Relaxed structures: Cd(0001) on Al2O3(100) (β-gallia structure)

The metal film is strained to fit the substrate, and the learned potential PET-MAD placed it. DFT then relaxed the substrate's upper half and the film's two nearest planes, with the rest of the film rigid.

The strained film alone (52 Cd atoms), relaxed in r2SCAN+rVV10:
52
Lattice="5.8096 5.6114 0 -5.8096 11.2227 0 0 0 32.6545" pbc="T T F"
Cd 1.326 10.007 18.201
Cd -1.794 5.696 18.325
Cd 0.894 7.006 18.343
Cd -1.357 8.718 18.335
Cd -0.907 11.748 18.332
Cd 1.773 13.029 18.262
Cd 0.006 0.978 18.419
Cd 0.456 3.99 18.359
Cd 3.134 5.285 18.432
Cd 3.574 8.3 18.372
Cd -3.588 10.447 18.378
Cd -3.127 13.483 18.382
Cd -0.449 14.776 18.37
Cd 1.108 2.521 21.235
Cd 3.794 3.814 21.217
Cd -1.131 4.251 21.189
Cd 1.552 5.54 21.245
Cd 4.234 6.84 21.219
Cd -0.677 7.269 21.187
Cd 1.998 8.568 21.22
Cd -2.908 8.996 21.216
Cd -0.226 10.293 21.194
Cd -5.145 10.721 21.228
Cd 2.449 11.587 21.206
Cd -2.462 12.018 21.217
Cd 0.222 13.309 21.198
Cd 0.027 1.025 23.959
Cd 0.474 4.047 23.959
Cd 3.156 5.342 23.959
Cd -1.76 5.774 23.959
Cd 0.921 7.068 23.959
Cd 3.602 8.363 23.959
Cd -1.313 8.795 23.959
Cd 1.368 10.09 23.959
Cd -3.548 10.522 23.959
Cd -0.867 11.817 23.959
Cd 1.815 13.111 23.959
Cd -3.101 13.543 23.959
Cd -0.42 14.838 23.959
Cd 1.07 2.464 26.745
Cd 3.751 3.759 26.745
Cd -1.164 4.191 26.745
Cd 1.517 5.486 26.745
Cd 4.198 6.781 26.745
Cd -0.718 7.212 26.745
Cd 1.964 8.507 26.745
Cd -2.952 8.939 26.745
Cd -0.271 10.234 26.745
Cd -5.187 10.666 26.745
Cd 2.411 11.529 26.745
Cd -2.505 11.96 26.745
Cd 0.176 13.255 26.745

The substrate's slab alone (48 Al and 72 O atoms), relaxed in r2SCAN+rVV10:
120
Lattice="5.8096 5.6114 0 -5.8096 11.2227 0 0 0 32.6545" pbc="T T F"
O 0 0.238 5.529
O 0 2.686 5.5
O -2.905 5.85 5.529
O 0 5.85 5.529
O 2.905 5.85 5.529
O -2.905 8.297 5.5
O 0 8.298 5.5
O 2.905 8.297 5.5
O -2.905 11.461 5.529
O 0 11.461 5.529
O -2.905 13.909 5.5
O 0 13.909 5.5
Al 1.453 1.467 5.748
Al -1.452 7.078 5.748
Al 1.453 7.078 5.748
Al 4.357 7.078 5.748
Al -1.452 12.69 5.748
Al 1.452 12.69 5.748
Al 0 4.261 6.349
Al 2.905 4.261 6.349
Al -2.905 9.873 6.349
Al 0 9.873 6.349
Al 2.905 9.873 6.349
Al 0 15.484 6.349
O -1.453 4.24 7.364
O 1.452 4.24 7.364
O 4.357 4.24 7.364
O -4.357 9.852 7.364
O -1.453 9.852 7.364
O 1.452 9.852 7.364
O 1.452 1.496 7.563
O -1.453 7.108 7.563
O 1.452 7.108 7.563
O 4.357 7.108 7.563
O -1.453 12.719 7.563
O 1.452 12.719 7.563
Al 0 1.459 8.522
Al -2.905 7.07 8.522
Al 0 7.07 8.522
Al 2.905 7.07 8.522
Al -2.905 12.681 8.522
Al 0 12.681 8.522
Al -1.452 4.338 9.262
Al 1.452 4.338 9.262
Al 4.357 4.338 9.262
O 0 5.516 9.298
O 2.905 5.516 9.298
Al -4.357 9.95 9.262
Al -1.452 9.95 9.262
Al 1.452 9.95 9.262
O -2.905 11.127 9.298
O 0 11.127 9.298
O 2.905 11.127 9.298
O 0 16.739 9.298
O 0 2.982 9.437
O 2.905 2.982 9.437
O -2.905 8.594 9.437
O 0 8.594 9.437
O 2.905 8.594 9.437
O 0 14.205 9.437
O -1.453 4.164 11.191
O 1.452 4.164 11.191
O -4.357 9.776 11.191
O -1.453 9.776 11.191
O 1.452 9.776 11.191
O -1.453 15.387 11.191
O 1.452 1.654 11.305
O -1.453 7.266 11.305
O 1.452 7.266 11.305
O 4.357 7.266 11.305
O -1.453 12.877 11.305
O 1.452 12.877 11.305
Al -0.001 2.824 11.384
Al 2.904 2.824 11.384
Al -2.905 8.435 11.384
Al -0.001 8.435 11.384
Al 2.904 8.435 11.384
Al -0.001 14.047 11.384
Al -1.452 5.706 12.082
Al 1.453 5.706 12.082
Al 4.358 5.706 12.082
Al -4.357 11.318 12.082
Al -1.452 11.318 12.082
Al 1.453 11.318 12.082
O 0 0.058 13.048
O -2.904 5.669 13.048
O 0 5.669 13.048
O 2.905 5.669 13.048
O -2.904 11.28 13.048
O 0 11.28 13.048
O 0 2.916 13.268
O 2.904 2.916 13.268
O -2.905 8.527 13.268
O -0.001 8.527 13.268
O 2.904 8.527 13.268
O -0.001 14.138 13.268
Al -1.453 2.897 14.28
Al 1.452 2.897 14.28
Al -4.358 8.509 14.28
Al -1.453 8.509 14.28
Al 1.452 8.509 14.28
Al -1.453 14.12 14.28
Al 0 0.082 14.864
Al -2.905 5.693 14.864
Al 0 5.693 14.864
Al 2.905 5.693 14.864
Al -2.905 11.304 14.864
Al 0 11.304 14.864
O -1.452 4.475 15.118
O 1.452 4.475 15.118
O 4.357 4.475 15.118
O -1.453 6.919 15.093
O 1.452 6.919 15.093
O 4.357 6.919 15.093
O -4.357 10.086 15.118
O -1.452 10.086 15.118
O 1.452 10.086 15.118
O -4.357 12.531 15.093
O -1.453 12.531 15.093
O 1.452 12.531 15.093

The strained film alone (52 Cd atoms), relaxed in r2SCAN+rVV10:
52
Lattice="5.8096 5.6114 0 -5.8096 11.2227 0 0 0 32.6545" pbc="T T F"
Cd 0.004 0.984 17.402
Cd 0.451 4.006 17.402
Cd 3.132 5.301 17.402
Cd -1.784 5.732 17.402
Cd 0.898 7.027 17.402
Cd 3.579 8.322 17.402
Cd -1.337 8.754 17.402
Cd 1.345 10.049 17.402
Cd -3.571 10.48 17.402
Cd -0.89 11.776 17.402
Cd 1.792 13.07 17.402
Cd -3.124 13.502 17.402
Cd -0.443 14.797 17.402
Cd 1.115 2.525 20.248
Cd 3.796 3.82 20.248
Cd -1.119 4.252 20.248
Cd 1.562 5.546 20.248
Cd 4.243 6.841 20.248
Cd -0.673 7.273 20.248
Cd 2.009 8.568 20.248
Cd -2.907 9 20.248
Cd -0.226 10.295 20.248
Cd -5.141 10.726 20.248
Cd 2.456 11.589 20.248
Cd -2.46 12.021 20.248
Cd 0.221 13.316 20.248
Cd 0.019 1.016 22.992
Cd 0.466 4.037 22.992
Cd 3.147 5.332 22.992
Cd -1.768 5.764 22.992
Cd 0.913 7.059 22.992
Cd 3.594 8.354 22.992
Cd -1.321 8.785 22.992
Cd 1.36 10.08 22.992
Cd -3.556 10.512 22.992
Cd -0.875 11.807 22.992
Cd 1.807 13.102 22.992
Cd -3.109 13.533 22.992
Cd -0.428 14.828 22.992
Cd 1.062 2.454 25.777
Cd 3.743 3.749 25.777
Cd -1.173 4.181 25.777
Cd 1.509 5.476 25.777
Cd 4.19 6.771 25.777
Cd -0.726 7.203 25.777
Cd 1.956 8.497 25.777
Cd -2.96 8.929 25.777
Cd -0.279 10.224 25.777
Cd -5.195 10.656 25.777
Cd 2.403 11.519 25.777
Cd -2.513 11.951 25.777
Cd 0.168 13.246 25.777
